Relaxed structures: K0.5Ag0.5NbO3/BaTiO3 on BiScO3(001)

Each layer is strained to the substrate's lattice, and an alloy is one ordered cell. In a superlattice, the layers' middles were held while the interfaces relaxed.

A superlattice of the two layers (Ag6Ba11K7Nb13O72Ti11), relaxed in r2SCAN:
120
Lattice="5.697 0 0 0 5.697 0 0 0 47.5546" pbc="T T T"
O 1.439 1.463 0.007
O 4.258 1.463 0.007
O 1.403 4.313 0.012
O 4.294 4.313 0.014
Ba 0 2.838 1.982
O 2.848 2.847 1.979
O 0 5.68 1.987
Ba 2.848 5.688 1.989
Ti 0 0.118 3.946
O 1.398 1.358 3.967
O 4.299 1.358 3.967
Ti 2.849 2.966 3.989
O 1.455 4.202 3.972
O 4.241 4.203 3.972
Ba 2.849 0.021 5.97
O 2.848 2.827 5.959
Ba 0 2.867 5.97
O 0 5.676 5.967
Ti 0 0 7.94
O 1.424 1.424 7.94
O 4.273 1.424 7.94
Ti 2.849 2.849 7.94
O 1.424 4.273 7.94
O 4.273 4.273 7.94
O 0 0 9.925
Ba 2.848 0 9.925
Ba 0 2.849 9.925
O 2.848 2.848 9.925
Ti 0 0 11.91
O 1.424 1.424 11.91
O 4.273 1.424 11.91
Ti 2.849 2.849 11.91
O 1.424 4.273 11.91
O 4.273 4.273 11.91
O 0 0 13.895
Ba 2.849 0 13.895
Ba 0 2.848 13.895
O 2.849 2.849 13.895
Ti 0.122 0 15.883
O 1.362 1.396 15.883
O 4.209 1.452 15.883
Ti 2.971 2.848 15.88
O 4.209 4.246 15.883
O 1.362 4.301 15.883
O 0.003 0 17.869
Ba 2.842 0 17.895
Ba 0 2.848 17.862
O 2.855 2.849 17.87
Ti 5.561 0 19.838
O 4.358 1.404 19.847
O 1.488 1.47 19.848
Ti 2.719 2.848 19.83
O 1.487 4.228 19.848
O 4.358 4.294 19.847
K 2.861 0 21.777
Ba 0.016 2.849 21.776
O 0.017 0 21.872
O 2.858 2.849 21.878
Nb 0.122 0 23.83
O 1.386 1.436 23.842
O 4.257 1.434 23.827
Nb 2.97 2.849 23.827
O 1.386 4.26 23.842
O 4.257 4.263 23.828
K 2.83 0 25.808
O 5.69 0.001 25.812
O 2.862 2.848 25.821
Ag 5.625 2.847 25.884
O 1.426 1.428 27.788
O 4.28 1.416 27.788
Nb 2.653 2.848 27.782
O 1.429 4.271 27.787
O 4.283 4.277 27.787
Nb 5.521 5.696 27.782
K 2.801 0 29.769
O 2.882 2.849 29.754
Ag 5.592 2.848 29.808
O 0.007 5.696 29.761
Nb 0 0 31.727
O 1.424 1.425 31.726
O 4.275 1.426 31.726
Nb 2.849 2.849 31.727
O 1.422 4.271 31.728
O 4.273 4.272 31.727
O 0 0 33.705
K 2.849 0 33.705
O 2.848 2.848 33.705
Ag 5.696 2.849 33.705
Nb 0 0 35.684
O 1.424 1.425 35.684
O 4.275 1.426 35.685
Nb 2.849 2.849 35.684
O 1.422 4.271 35.683
O 4.273 4.272 35.683
O 0 0 37.662
K 2.848 0 37.662
Ag 0.001 2.848 37.662
O 2.849 2.849 37.662
O 1.426 1.404 39.642
O 4.272 1.405 39.643
Nb 2.848 3.005 39.623
O 1.427 4.245 39.637
O 4.27 4.246 39.638
Nb 0 0.173 39.657
Ag -0.001 2.851 41.611
O 2.847 2.851 41.612
O 0 5.694 41.618
K 2.849 5.687 41.614
O 1.43 1.445 43.588
O 4.262 1.44 43.586
Nb 2.849 2.68 43.553
O 1.423 4.287 43.596
O 4.278 4.282 43.594
Nb 0.001 5.508 43.627
O 5.696 0.056 45.574
Ag 0 2.65 45.589
O 2.85 2.879 45.553
K 2.848 5.624 45.572
Nb 2.849 2.736 47.474
Ti 0 5.529 47.486
